Relaxed point defects in GeIn2S2 (P-3m1)

Each is one defect in a periodic cell, named by the atoms that it adds and removes. Nearby atoms may have rearranged, and its site needn't be the most stable one. Unless it was free, the lattice is the bulk crystal's, which may come from another functional.

One In vacancy (Ge14In27S28, charge +1), loosely relaxed in r2SCAN+rVV10:
69
Lattice="7.8279 6.7792 0 9.7849 -3.3896 0 3.914 0 -19.4273" pbc="T T T"
Ge 19.656 2.219 -19.05
Ge 13.805 5.683 -19.102
Ge 10.096 -1.223 -19.014
Ge 7.546 2.211 -19.019
Ge 11.533 2.179 -18.881
Ge 15.725 2.253 -18.902
Ge 13.7 -0.778 -16.726
In 13.748 5.809 -16.494
In 9.904 -1.073 -16.385
In 7.747 2.355 -16.391
In 19.59 2.399 -16.433
In 11.676 2.349 -16.264
In 15.654 2.366 -16.267
S 3.956 0.419 -15.626
S 11.94 0.015 -15.297
S 15.463 0.02 -15.309
S 7.908 0.067 -15.324
S 9.699 3.527 -15.257
S 13.648 3.567 -15.293
S 17.655 3.467 -15.213
S 5.855 -1.094 -12.308
S 9.784 -1.098 -12.3
S 13.69 -1.107 -12.287
S 7.81 2.294 -12.319
S 11.736 2.282 -12.311
S 15.653 2.284 -12.309
S 9.795 5.683 -12.301
In 7.818 0.029 -11.168
In 15.644 0.024 -11.15
In 9.774 3.411 -11.172
In 13.692 3.418 -11.164
In 17.613 3.411 -11.157
In 3.913 0.029 -11.13
In 11.739 0.024 -11.143
In 7.829 -0.002 -8.372
In 11.739 0.002 -8.353
In 5.875 3.38 -8.357
In 9.787 3.378 -8.376
In 13.695 3.388 -8.365
In 17.622 3.378 -8.36
In 3.92 -0.012 -8.339
S 11.746 -2.265 -7.21
S 5.879 1.118 -7.206
S 9.778 1.123 -7.216
S 13.704 1.125 -7.218
S 7.837 4.502 -7.218
S 11.736 4.499 -7.204
S 15.66 4.511 -7.227
S 17.614 3.218 -4.311
S 13.72 3.289 -4.266
S 3.894 -0.108 -4.217
S 7.811 -0.078 -4.161
S 11.693 -0.096 -4.191
S 5.845 3.287 -4.208
S 9.804 3.194 -4.064
In 7.864 -2.398 -3.155
In 1.906 0.989 -3.131
In 5.825 1.038 -3.07
In 13.667 1.045 -3.119
In 7.812 4.399 -3.093
In 11.789 4.408 -3.106
In 9.767 0.911 -2.943
Ge 8.248 -2.309 -0.541
Ge 1.519 1.139 -0.524
Ge 13.686 1.08 -0.492
Ge 7.935 4.404 -0.458
Ge 11.921 4.492 -0.483
Ge 5.681 1.035 -0.439
Ge 9.716 1.188 -0.263

One In vacancy (Ge14In27S28, charge -1), relaxed in r2SCAN+rVV10:
69
Lattice="7.8279 6.7792 0 9.7849 -3.3896 0 3.914 0 -19.4273" pbc="T T T"
Ge 9.786 -1.14 -18.977
Ge 13.691 -1.137 -19.011
Ge 15.655 2.247 -18.985
Ge 7.824 2.254 -18.972
Ge 11.743 2.254 -18.986
Ge 19.572 2.25 -19.011
Ge 13.691 5.64 -18.997
In 13.69 -1.161 -16.388
In 15.656 2.245 -16.353
In 11.746 2.256 -16.355
In 19.597 2.255 -16.388
In 13.682 5.651 -16.377
In 9.794 -1.146 -16.348
In 7.824 2.25 -16.344
S 3.913 -0.01 -15.214
S 7.82 -0.027 -15.239
S 11.758 -0.013 -15.236
S 15.631 -0.027 -15.242
S 9.786 3.393 -15.238
S 13.701 3.396 -15.242
S 17.636 3.359 -15.248
S 15.648 2.272 -12.424
S 9.78 -1.149 -12.303
S 7.807 2.267 -12.306
S 11.752 2.288 -12.302
S 13.678 -1.393 -11.623
S 5.634 -0.985 -11.613
S 10.021 5.782 -11.61
In 7.887 0.02 -11.081
In 11.686 0.051 -11.097
In 15.668 0.073 -11.121
In 9.761 3.327 -11.077
In 13.744 3.342 -11.104
In 17.534 3.367 -11.106
In 3.913 0.001 -9.706
In 5.893 3.457 -8.357
In 7.909 0.023 -8.32
In 11.693 0.055 -8.338
In 9.771 3.318 -8.313
In 13.755 3.341 -8.345
In 17.548 3.372 -8.346
S 11.974 -2.399 -7.819
S 5.635 1 -7.817
S 11.764 4.786 -7.807
S 13.683 1.106 -7.135
S 7.848 4.512 -7.126
S 15.654 4.541 -7.124
S 9.795 1.122 -7.005
S 3.917 0.011 -4.218
S 7.804 0.029 -4.184
S 11.74 -0.008 -4.189
S 5.869 3.386 -4.193
S 9.809 3.414 -4.19
S 13.681 3.402 -4.195
S 17.621 3.415 -4.192
In 7.817 -2.244 -3.085
In 1.974 1.126 -3.055
In 9.784 1.142 -3.079
In 13.695 1.133 -3.075
In 7.832 4.529 -3.088
In 5.846 1.135 -3.041
In 11.748 4.55 -3.047
Ge 7.826 -2.251 -0.456
Ge 7.833 4.524 -0.459
Ge 1.965 1.139 -0.434
Ge 5.872 1.138 -0.418
Ge 9.789 1.144 -0.448
Ge 13.701 1.134 -0.445
Ge 11.749 4.528 -0.425

One In vacancy (Ge14In27S28, charge -3), loosely relaxed in r2SCAN+rVV10:
69
Lattice="7.8279 6.7792 0 9.7849 -3.3896 0 3.914 0 -19.4273" pbc="T T T"
Ge 9.802 -1.172 -18.992
Ge 7.807 2.233 -18.972
Ge 11.76 2.246 -18.973
Ge 15.616 2.235 -18.987
Ge 19.557 2.276 -18.978
Ge 13.719 5.669 -18.987
Ge 13.685 -1.152 -18.407
In 9.86 -1.094 -16.36
In 15.676 2.142 -16.355
In 13.628 5.66 -16.36
In 11.743 2.15 -16.341
In 7.753 2.296 -16.339
In 9.88 5.679 -16.345
S 3.934 0.021 -15.288
S 7.823 -0.026 -15.289
S 11.779 -0.045 -15.288
S 15.637 -0.034 -15.257
S 9.79 3.374 -15.278
S 13.719 3.355 -15.291
S 17.624 3.381 -15.292
S 13.686 -1.132 -12.36
S 5.868 -1.126 -12.318
S 9.767 -1.135 -12.314
S 7.826 2.252 -12.308
S 11.733 2.275 -12.309
S 15.638 2.275 -12.313
S 9.758 5.649 -12.309
In 3.901 0.008 -11.215
In 7.82 -0.007 -11.166
In 11.741 -0.006 -11.219
In 15.633 -0.006 -11.223
In 9.773 3.39 -11.17
In 13.686 3.401 -11.169
In 17.593 3.389 -11.169
In 3.918 0.005 -8.402
In 7.838 -0.001 -8.364
In 11.747 0.002 -8.408
In 5.874 3.389 -8.408
In 9.793 3.39 -8.367
In 13.705 3.395 -8.366
In 17.615 3.391 -8.366
S 11.753 -2.255 -7.238
S 5.872 1.131 -7.237
S 9.803 1.125 -7.224
S 13.702 1.121 -7.241
S 7.826 4.509 -7.229
S 11.748 4.531 -7.222
S 15.66 4.519 -7.209
S 7.823 0.011 -4.164
S 11.732 0.019 -4.16
S 5.869 3.407 -4.188
S 9.781 3.382 -4.163
S 13.722 3.414 -4.164
S 17.615 3.41 -4.163
S 3.889 0.03 -4.15
In 5.868 1.147 -3.002
In 13.697 1.143 -3.006
In 7.827 4.534 -3.002
In 11.741 4.527 -3.024
In 7.846 -2.239 -2.936
In 9.774 1.123 -2.937
In 1.933 1.159 -2.929
Ge 5.871 1.133 -0.387
Ge 13.699 1.135 -0.39
Ge 7.837 4.533 -0.384
Ge 11.748 4.512 -0.417
Ge 7.966 -2.178 -0.313
Ge 9.772 0.973 -0.314
Ge 1.825 1.219 -0.306

One Ge vacancy (Ge13In28S28, charge -2), loosely relaxed in r2SCAN+rVV10:
69
Lattice="7.8279 6.7792 0 9.7849 -3.3896 0 3.914 0 -19.4273" pbc="T T T"
Ge 10.015 -1.194 -19.045
Ge 11.702 2.214 -19.016
Ge 15.5 2.164 -19.005
Ge 7.607 2.289 -18.972
Ge 19.67 2.391 -19.04
Ge 13.781 5.703 -19.025
In 13.844 -1.095 -16.859
In 9.883 -1.121 -16.413
In 11.748 2.238 -16.389
In 15.675 2.232 -16.374
In 19.651 2.296 -16.403
In 13.724 5.624 -16.4
In 7.821 2.299 -16.348
S 3.981 0.04 -15.303
S 7.898 -0.015 -15.289
S 11.856 -0.036 -15.322
S 17.649 3.386 -15.271
S 15.667 0.005 -15.212
S 9.806 3.417 -15.246
S 13.713 3.374 -15.231
S 5.869 -1.124 -12.27
S 9.782 -1.128 -12.27
S 13.69 -1.129 -12.277
S 7.823 2.26 -12.267
S 11.735 2.263 -12.269
S 15.652 2.272 -12.26
S 9.777 5.654 -12.269
In 3.908 0.004 -11.133
In 7.826 -0.002 -11.121
In 11.74 -0.002 -11.13
In 15.644 0 -11.135
In 9.779 3.391 -11.125
In 13.69 3.395 -11.124
In 17.61 3.393 -11.115
In 3.919 0.003 -8.329
In 7.836 0.004 -8.314
In 11.749 0.001 -8.325
In 5.872 3.386 -8.329
In 9.793 3.385 -8.32
In 13.705 3.394 -8.317
In 17.624 3.39 -8.309
S 11.755 -2.257 -7.174
S 5.871 1.128 -7.175
S 9.797 1.125 -7.171
S 13.705 1.128 -7.176
S 7.831 4.507 -7.181
S 11.746 4.522 -7.174
S 15.663 4.519 -7.171
S 7.778 0.048 -4.192
S 5.841 3.399 -4.152
S 9.778 3.359 -4.151
S 13.703 3.4 -4.193
S 17.628 3.379 -4.247
S 3.827 0.04 -4.118
S 11.679 0.011 -4.102
In 7.86 -2.242 -3.084
In 11.731 4.525 -3.057
In 5.827 1.125 -3.005
In 13.655 1.138 -3.026
In 7.827 4.542 -3.039
In 11.645 -2.248 -2.85
In 9.717 1.13 -2.844
Ge 8.353 -2.038 -0.489
Ge 5.716 1.119 -0.381
Ge 13.68 1.195 -0.4
Ge 7.889 4.492 -0.412
Ge 11.827 4.457 -0.438
Ge 11.161 -2.131 -0.166
Ge 9.604 0.623 -0.198

One Ge vacancy (Ge13In28S28, charge -1, atomic moments summing to 0.6 μB), loosely relaxed in r2SCAN+rVV10:
69
Lattice="7.8279 6.7792 0 9.7849 -3.3896 0 3.914 0 -19.4273" pbc="T T T"
Ge 9.997 -1.196 -19.041
Ge 11.687 2.229 -19.002
Ge 15.511 2.199 -19.006
Ge 7.624 2.284 -18.972
Ge 19.651 2.347 -19.033
Ge 13.794 5.685 -19.036
In 13.842 -1.052 -16.92
In 9.87 -1.137 -16.421
In 7.858 2.289 -16.361
In 11.752 2.28 -16.392
In 15.682 2.285 -16.385
In 19.622 2.277 -16.412
In 13.761 5.624 -16.424
S 3.987 0.131 -15.467
S 11.916 -0.054 -15.438
S 7.913 -0.012 -15.285
S 15.62 -0.012 -15.34
S 17.655 3.389 -15.252
S 9.809 3.42 -15.222
S 13.712 3.398 -15.225
S 5.863 -1.122 -12.269
S 9.785 -1.123 -12.268
S 13.695 -1.127 -12.271
S 7.817 2.268 -12.266
S 11.735 2.255 -12.267
S 15.653 2.263 -12.257
S 9.79 5.658 -12.265
In 3.913 0.01 -11.115
In 7.823 0.003 -11.126
In 11.743 -0.005 -11.118
In 15.644 -0.002 -11.115
In 9.781 3.391 -11.125
In 13.689 3.393 -11.126
In 17.614 3.393 -11.122
In 3.919 0.002 -8.317
In 7.836 0.002 -8.324
In 11.745 0 -8.321
In 5.871 3.387 -8.313
In 9.791 3.386 -8.322
In 13.703 3.392 -8.322
In 17.623 3.389 -8.32
S 11.748 -2.259 -7.173
S 5.878 1.123 -7.17
S 9.79 1.127 -7.174
S 13.699 1.131 -7.171
S 7.834 4.514 -7.176
S 11.745 4.517 -7.171
S 15.663 4.519 -7.18
S 5.838 3.395 -4.151
S 13.718 3.4 -4.186
S 17.634 3.38 -4.2
S 7.791 0.044 -4.136
S 11.659 -0.001 -4.052
S 3.801 0.051 -4.083
S 9.771 3.315 -4.097
In 7.858 -2.25 -3.066
In 11.735 4.517 -3.074
In 5.817 1.132 -2.995
In 13.661 1.138 -3.027
In 7.816 4.526 -3.03
In 11.636 -2.248 -2.83
In 9.717 1.1 -2.796
Ge 8.306 -2.094 -0.456
Ge 11.836 4.465 -0.471
Ge 5.721 1.115 -0.379
Ge 13.662 1.185 -0.409
Ge 7.89 4.488 -0.413
Ge 11.18 -2.155 -0.155
Ge 9.604 0.647 -0.132

One Ge vacancy (Ge13In28S28, charge -3, atomic moments summing to 0.6 μB), loosely relaxed in r2SCAN+rVV10:
69
Lattice="7.8279 6.7792 0 9.7849 -3.3896 0 3.914 0 -19.4273" pbc="T T T"
Ge 9.937 -1.194 -19.07
Ge 19.628 2.363 -19.055
Ge 13.748 5.759 -19.06
Ge 11.779 2.192 -19.046
Ge 15.512 2.191 -19.028
Ge 7.664 2.257 -18.996
In 13.787 -1.112 -16.893
In 9.85 -1.115 -16.443
In 11.753 2.241 -16.419
In 15.689 2.238 -16.404
In 7.837 2.295 -16.378
In 13.716 5.628 -16.436
In 9.858 5.667 -16.427
S 3.968 0.031 -15.317
S 7.873 -0.013 -15.284
S 11.823 -0.028 -15.332
S 15.658 -0.007 -15.26
S 17.655 3.392 -15.277
S 9.817 3.406 -15.242
S 13.72 3.375 -15.249
S 5.867 -1.12 -12.272
S 9.784 -1.125 -12.273
S 13.69 -1.127 -12.288
S 7.826 2.262 -12.275
S 11.74 2.261 -12.272
S 15.655 2.272 -12.265
S 9.78 5.656 -12.268
In 3.91 0.01 -11.134
In 7.827 0.001 -11.124
In 11.744 -0.002 -11.134
In 15.646 -0.001 -11.145
In 9.782 3.39 -11.131
In 13.693 3.398 -11.127
In 17.612 3.396 -11.117
In 3.918 -0.001 -8.323
In 7.837 -0.004 -8.309
In 11.747 -0.004 -8.324
In 5.872 3.383 -8.333
In 9.79 3.38 -8.32
In 13.705 3.393 -8.315
In 17.621 3.388 -8.304
S 11.754 -2.26 -7.169
S 5.873 1.126 -7.175
S 9.798 1.123 -7.168
S 13.704 1.125 -7.181
S 7.831 4.505 -7.18
S 11.742 4.517 -7.173
S 15.662 4.514 -7.162
S 7.793 0.022 -4.16
S 9.761 3.366 -4.16
S 13.694 3.389 -4.176
S 17.608 3.397 -4.192
S 3.855 0.023 -4.135
S 11.687 0.004 -4.111
S 5.84 3.397 -4.149
In 7.827 -2.256 -2.967
In 5.838 1.12 -2.997
In 13.648 1.128 -3.002
In 7.82 4.544 -3.019
In 11.72 4.515 -3.046
In 1.897 1.134 -2.829
In 9.732 1.13 -2.834
Ge 8.297 -2.027 -0.357
Ge 5.78 1.141 -0.374
Ge 13.689 1.18 -0.379
Ge 7.882 4.502 -0.395
Ge 11.778 4.495 -0.429
Ge 11.205 -2.029 -0.161
Ge 9.7 0.597 -0.187

One S vacancy (Ge14In28S27, charge -2), relaxed in r2SCAN+rVV10:
69
Lattice="7.8279 6.7792 0 9.7849 -3.3896 0 3.914 0 -19.4273" pbc="T T T"
Ge 9.817 -1.126 -18.987
Ge 7.846 2.274 -18.974
Ge 11.787 2.306 -18.999
Ge 15.689 2.275 -18.996
Ge 13.712 -1.05 -18.858
Ge 19.666 2.32 -18.902
Ge 13.738 5.662 -18.924
In 9.655 -1.211 -16.351
In 15.743 2.108 -16.373
In 11.718 2.248 -16.366
In 7.795 2.191 -16.344
In 13.288 5.451 -16.265
In 10.4 5.912 -16.26
In 13.381 -1.446 -16.165
S 15.545 -0.156 -15.293
S 7.593 -0.125 -15.318
S 17.769 3.271 -15.346
S 9.754 3.44 -15.337
S 11.495 0.069 -15.191
S 13.786 3.152 -15.211
S 13.678 -1.151 -12.298
S 5.83 -1.116 -12.28
S 9.75 -1.136 -12.298
S 7.822 2.263 -12.307
S 11.733 2.265 -12.289
S 15.654 2.261 -12.289
S 9.793 5.664 -12.283
In 7.805 0.006 -11.158
In 11.716 -0.008 -11.177
In 15.644 -0.009 -11.173
In 9.775 3.391 -11.16
In 13.689 3.389 -11.157
In 17.606 3.39 -11.153
In 3.895 0.006 -11.092
In 7.833 0.009 -8.355
In 11.748 0.005 -8.373
In 5.874 3.393 -8.369
In 9.794 3.402 -8.359
In 13.711 3.398 -8.358
In 17.625 3.401 -8.353
In 3.924 0.014 -8.302
S 11.742 -2.243 -7.193
S 5.89 1.145 -7.193
S 9.796 1.137 -7.22
S 13.703 1.13 -7.223
S 7.83 4.522 -7.22
S 11.755 4.514 -7.201
S 15.664 4.528 -7.211
S 9.807 3.452 -4.264
S 3.91 0.047 -4.155
S 7.831 0.043 -4.209
S 11.78 0.037 -4.154
S 5.877 3.414 -4.199
S 13.727 3.412 -4.197
S 17.62 3.44 -4.197
In 9.794 1.201 -3.064
In 7.85 4.546 -3.061
In 7.838 -2.212 -3.02
In 11.722 -2.226 -2.975
In 5.885 1.162 -3.015
In 13.74 1.169 -2.982
In 11.755 4.533 -3.042
Ge 7.881 4.585 -0.453
Ge 7.902 -2.202 -0.411
Ge 1.943 1.174 -0.361
Ge 5.908 1.167 -0.393
Ge 9.823 1.16 -0.444
Ge 13.793 1.191 -0.35
Ge 11.766 4.563 -0.422

One interstitial In atom (Ge14In29S28, charge +3), relaxed in r2SCAN+rVV10:
71
Lattice="7.8279 6.7792 0 9.7849 -3.3896 0 3.914 0 -19.4273" pbc="T T T"
Ge 13.69 -1.129 -19.175
Ge 7.842 2.25 -19.171
Ge 13.692 5.625 -19.165
Ge 9.756 -1.12 -19.029
Ge 11.742 2.248 -19.01
Ge 15.649 2.235 -19.024
Ge 19.592 2.266 -19.022
In 13.636 -1.096 -16.601
In 7.913 2.27 -16.594
In 13.695 5.552 -16.589
In 9.861 -1.172 -16.388
In 11.743 2.248 -16.384
In 19.515 2.197 -16.378
In 15.642 2.329 -16.38
S 15.664 -0.127 -15.376
S 7.732 0.033 -15.352
S 4.017 0.051 -15.356
S 11.792 -0.029 -15.244
S 9.753 3.34 -15.234
S 13.682 3.421 -15.229
S 17.617 3.375 -15.201
In 5.869 1.119 -13.738
S 15.669 2.201 -12.253
S 11.734 2.257 -12.313
S 9.718 -1.113 -12.242
S 9.819 5.689 -12.248
S 13.796 -1.183 -12.109
S 5.855 -1.017 -12.09
S 7.719 2.189 -12.102
In 11.664 0.027 -11.112
In 13.704 3.3 -11.116
In 9.845 3.434 -11.112
In 17.605 3.386 -11.097
In 3.821 -0.032 -10.85
In 15.658 0.084 -10.857
In 7.888 -0.056 -10.844
In 11.776 -0.009 -8.288
In 9.78 3.373 -8.287
In 13.713 3.398 -8.292
In 17.624 3.386 -8.293
In 3.905 0.001 -8.083
In 7.848 -0.025 -8.08
In 5.899 3.407 -8.089
S 11.7 -2.229 -7.101
S 9.847 1.141 -7.127
S 13.677 1.153 -7.124
S 15.661 4.449 -7.104
S 7.899 4.54 -7.101
S 11.748 4.46 -7.137
S 5.883 1.128 -7.023
S 3.921 -0.001 -4.231
S 7.852 0.006 -4.223
S 11.749 0.041 -4.201
S 5.845 3.403 -4.217
S 9.772 3.428 -4.227
S 13.689 3.411 -4.245
S 17.586 3.404 -4.208
In 1.954 1.142 -3.153
In 7.799 -2.253 -3.102
In 5.883 1.127 -3.128
In 9.786 1.175 -3.111
In 13.698 1.174 -3.092
In 7.804 4.528 -3.112
In 11.743 4.521 -3.109
Ge 7.792 -2.254 -0.474
Ge 1.964 1.132 -0.542
Ge 5.911 1.13 -0.508
Ge 9.782 1.171 -0.496
Ge 13.712 1.17 -0.463
Ge 7.805 4.501 -0.496
Ge 11.764 4.503 -0.488

One interstitial In atom (Ge14In29S28, charge -3), loosely relaxed in r2SCAN+rVV10:
71
Lattice="7.8279 6.7792 0 9.7849 -3.3896 0 3.914 0 -19.4273" pbc="T T T"
Ge 13.663 -1.087 -19.183
Ge 7.83 2.282 -19.17
Ge 19.528 2.248 -19.07
Ge 13.706 5.617 -19.054
Ge 9.768 -1.17 -19.044
Ge 11.752 2.248 -19.011
Ge 15.648 2.222 -19.05
In 13.678 -0.914 -16.608
In 7.793 2.496 -16.587
In 9.769 -1.21 -16.407
In 11.73 2.319 -16.37
In 19.629 2.346 -16.433
In 15.663 3.053 -16.44
In 13.931 5.532 -16.448
S 15.605 0.465 -15.711
S 4.076 0.163 -15.562
S 7.911 0.234 -15.378
S 11.752 0.038 -15.315
S 9.724 3.459 -15.326
S 13.368 3.536 -14.995
S 17.952 3.48 -15.034
In 5.953 1.624 -13.803
S 5.778 -0.78 -12.469
S 15.818 1.941 -12.345
S 9.837 5.597 -12.204
S 9.789 -1.141 -12.148
S 11.856 2.308 -12.11
S 13.642 -1.058 -11.943
S 7.894 2.167 -11.772
In 17.576 3.298 -11.15
In 14.077 3.566 -11.136
In 3.898 -0.034 -11.009
In 7.743 -0.312 -10.937
In 11.653 0.134 -10.912
In 9.955 3.41 -10.939
In 15.653 0.036 -10.777
In 17.538 3.246 -8.354
In 13.554 2.971 -8.318
In 3.895 -0.164 -8.236
In 7.789 -0.236 -8.187
In 9.819 3.313 -8.174
In 11.743 -0.072 -8.147
In 5.812 3.271 -8.024
S 11.671 -2.422 -7.186
S 5.846 0.938 -7.079
S 9.724 1.025 -7.078
S 15.596 4.266 -7.146
S 7.833 4.432 -7.078
S 11.749 4.436 -7.027
S 13.657 0.783 -6.762
S 7.758 -0.075 -4.306
S 5.942 3.311 -4.253
S 9.774 3.407 -4.252
S 13.675 3.378 -4.292
S 3.889 0.024 -4.236
S 11.669 -0.03 -4.191
S 17.601 3.339 -4.224
In 9.68 1.127 -3.164
In 13.722 1.096 -3.211
In 7.799 -2.312 -3.135
In 1.924 1.098 -3.083
In 5.875 1.078 -3.081
In 7.826 4.48 -3.06
In 11.745 4.518 -3.128
Ge 9.78 1.197 -0.583
Ge 13.676 1.165 -0.611
Ge 7.806 -2.262 -0.533
Ge 1.942 1.116 -0.487
Ge 5.9 1.108 -0.468
Ge 7.811 4.523 -0.458
Ge 11.741 4.495 -0.541

One interstitial In atom (Ge14In29S28, charge +2, atomic moments summing to 0.7 μB), relaxed in r2SCAN+rVV10:
71
Lattice="7.8279 6.7792 0 9.7849 -3.3896 0 3.914 0 -19.4273" pbc="T T T"
Ge 13.684 -1.132 -19.162
Ge 7.833 2.252 -19.159
Ge 13.692 5.628 -19.161
Ge 9.77 -1.131 -19.067
Ge 15.646 2.248 -19.064
Ge 19.571 2.258 -19.065
Ge 11.737 2.252 -19.032
In 13.633 -1.1 -16.582
In 7.89 2.276 -16.576
In 13.689 5.566 -16.578
In 9.853 -1.178 -16.439
In 11.739 2.249 -16.406
In 19.503 2.199 -16.438
In 15.641 2.332 -16.435
S 15.651 -0.053 -15.407
S 3.944 0.013 -15.403
S 7.785 0.001 -15.397
S 11.768 -0.024 -15.268
S 9.757 3.352 -15.266
S 13.685 3.413 -15.26
S 17.614 3.373 -15.246
In 5.863 1.123 -13.73
S 9.751 -1.116 -12.214
S 15.672 2.214 -12.22
S 11.74 2.263 -12.246
S 9.823 5.676 -12.215
S 5.874 -1.086 -12.053
S 13.746 -1.146 -12.053
S 7.792 2.232 -12.063
In 17.618 3.386 -11.074
In 11.667 0.041 -11.034
In 13.714 3.295 -11.041
In 9.855 3.435 -11.036
In 3.846 -0.034 -10.861
In 7.898 -0.046 -10.865
In 15.672 0.077 -10.863
In 17.626 3.385 -8.272
In 11.755 -0.001 -8.226
In 9.802 3.386 -8.228
In 13.712 3.378 -8.232
In 3.912 -0.004 -8.095
In 7.851 -0.02 -8.098
In 5.892 3.403 -8.096
S 11.711 -2.246 -7.08
S 9.823 1.144 -7.072
S 13.683 1.132 -7.067
S 7.882 4.539 -7.079
S 11.764 4.481 -7.076
S 15.672 4.464 -7.082
S 5.886 1.124 -7.025
S 13.692 3.404 -4.266
S 3.918 0.011 -4.24
S 7.84 0.008 -4.239
S 11.734 0.026 -4.23
S 5.85 3.4 -4.237
S 9.774 3.419 -4.238
S 17.596 3.398 -4.234
In 11.734 -2.25 -3.151
In 7.809 -2.257 -3.132
In 5.88 1.133 -3.131
In 9.78 1.162 -3.123
In 13.689 1.16 -3.125
In 7.807 4.526 -3.126
In 11.747 4.525 -3.134
Ge 7.804 -2.256 -0.515
Ge 1.957 1.135 -0.543
Ge 5.9 1.134 -0.516
Ge 9.776 1.163 -0.511
Ge 13.7 1.16 -0.507
Ge 7.807 4.508 -0.514
Ge 11.76 4.515 -0.521

One interstitial In atom (Ge14In29S28, charge -2, atomic moments summing to 0.6 μB), relaxed in r2SCAN+rVV10:
71
Lattice="7.8279 6.7792 0 9.7849 -3.3896 0 3.914 0 -19.4273" pbc="T T T"
Ge 13.67 -1.095 -19.162
Ge 9.779 -1.143 -19.062
Ge 7.832 2.286 -19.148
Ge 15.654 2.284 -19.073
Ge 19.548 2.268 -19.071
Ge 13.713 5.639 -19.077
Ge 11.745 2.267 -19.005
In 13.649 -0.981 -16.586
In 7.815 2.447 -16.564
In 15.657 2.897 -16.466
In 13.89 5.546 -16.473
In 9.736 -1.23 -16.43
In 11.726 2.278 -16.368
In 19.606 2.302 -16.439
S 15.6 0.359 -15.667
S 4.029 0.103 -15.51
S 7.875 0.185 -15.363
S 11.718 -0.008 -15.315
S 9.745 3.431 -15.301
S 17.839 3.412 -15.095
S 13.493 3.467 -15.076
In 5.939 1.534 -13.792
S 5.812 -0.846 -12.408
S 15.771 2.017 -12.306
S 9.786 -1.136 -12.169
S 9.827 5.623 -12.206
S 11.835 2.315 -12.128
S 13.66 -1.06 -11.97
S 7.888 2.208 -11.846
In 17.58 3.324 -11.126
In 13.987 3.539 -11.099
In 3.897 -0.027 -10.998
In 7.787 -0.226 -10.938
In 11.658 0.123 -10.936
In 9.941 3.429 -10.945
In 15.658 0.048 -10.798
In 13.588 3.034 -8.282
In 17.56 3.258 -8.328
In 3.901 -0.15 -8.222
In 7.801 -0.216 -8.186
In 11.738 -0.072 -8.166
In 9.822 3.305 -8.177
In 5.833 3.277 -8.044
S 11.687 -2.4 -7.165
S 5.858 0.951 -7.078
S 9.736 1.026 -7.075
S 15.612 4.293 -7.129
S 7.846 4.433 -7.073
S 11.755 4.434 -7.031
S 13.664 0.828 -6.82
S 3.898 0.029 -4.251
S 7.788 -0.041 -4.274
S 13.678 3.38 -4.285
S 11.679 -0.014 -4.198
S 17.61 3.346 -4.228
S 5.898 3.352 -4.244
S 9.768 3.399 -4.249
In 13.696 1.115 -3.171
In 11.74 4.528 -3.157
In 7.808 -2.3 -3.148
In 1.933 1.107 -3.099
In 5.872 1.102 -3.095
In 9.713 1.138 -3.126
In 7.82 4.486 -3.074
Ge 13.688 1.176 -0.565
Ge 11.752 4.541 -0.567
Ge 7.812 -2.246 -0.545
Ge 1.95 1.139 -0.498
Ge 5.901 1.136 -0.481
Ge 9.783 1.199 -0.529
Ge 7.823 4.535 -0.469

One interstitial Ge atom (Ge15In28S28, charge -2), loosely relaxed in r2SCAN+rVV10:
71
Lattice="7.8279 6.7792 0 9.7849 -3.3896 0 3.914 0 -19.4273" pbc="T T T"
Ge 15.664 2.243 -19.151
Ge 9.801 -1.162 -19.106
Ge 7.821 2.24 -19.092
Ge 11.741 2.256 -19.081
Ge 13.769 5.6 -19.137
Ge 13.715 -1.127 -18.964
Ge 19.558 2.24 -18.945
In 15.661 2.262 -16.552
In 9.83 -1.142 -16.497
In 7.807 2.174 -16.48
In 11.727 2.269 -16.469
In 13.709 5.609 -16.546
In 13.76 -1.122 -16.293
In 9.755 5.594 -16.27
S 7.877 -0.075 -15.389
S 13.726 3.313 -15.401
S 11.718 0.045 -15.337
S 15.765 0.075 -15.334
S 9.727 3.261 -15.316
S 17.511 3.414 -15.34
Ge 3.977 -0.065 -15.248
S 5.007 -0.638 -13.377
S 9.752 -1.07 -12.313
S 13.554 -0.868 -12.307
S 7.74 2.276 -12.309
S 15.551 2.305 -12.317
S 11.599 2.381 -12.308
S 9.474 5.692 -12.297
In 3.747 0.101 -11.392
In 15.588 0.039 -11.155
In 11.631 0.136 -11.087
In 9.654 3.485 -11.137
In 17.415 3.489 -11.1
In 8.076 0.192 -10.955
In 13.602 3.096 -10.971
S 6.092 -1.254 -10.516
In 3.856 0.047 -8.584
In 5.83 3.396 -8.358
In 11.716 0.046 -8.281
In 9.763 3.393 -8.343
In 17.545 3.446 -8.324
In 7.92 0.062 -8.205
In 13.673 3.296 -8.215
S 5.806 1.111 -7.289
S 11.705 4.607 -7.285
S 11.703 -2.25 -7.223
S 7.79 4.541 -7.232
S 15.617 4.535 -7.124
S 13.703 1.012 -7.046
S 9.867 1.233 -7.019
S 3.9 0.04 -4.275
S 5.894 3.388 -4.264
S 13.749 3.386 -4.285
S 17.615 3.397 -4.253
S 7.811 -0.014 -4.232
S 11.733 0.012 -4.231
S 9.756 3.421 -4.238
In 11.773 4.531 -3.207
In 7.848 -2.274 -3.071
In 1.942 1.137 -3.098
In 5.858 1.138 -3.117
In 9.766 1.147 -3.123
In 13.718 1.127 -3.131
In 7.806 4.544 -3.077
Ge 11.794 4.507 -0.615
Ge 7.878 -2.275 -0.451
Ge 1.943 1.129 -0.494
Ge 5.879 1.128 -0.509
Ge 9.778 1.112 -0.518
Ge 13.743 1.134 -0.518
Ge 7.821 4.548 -0.471
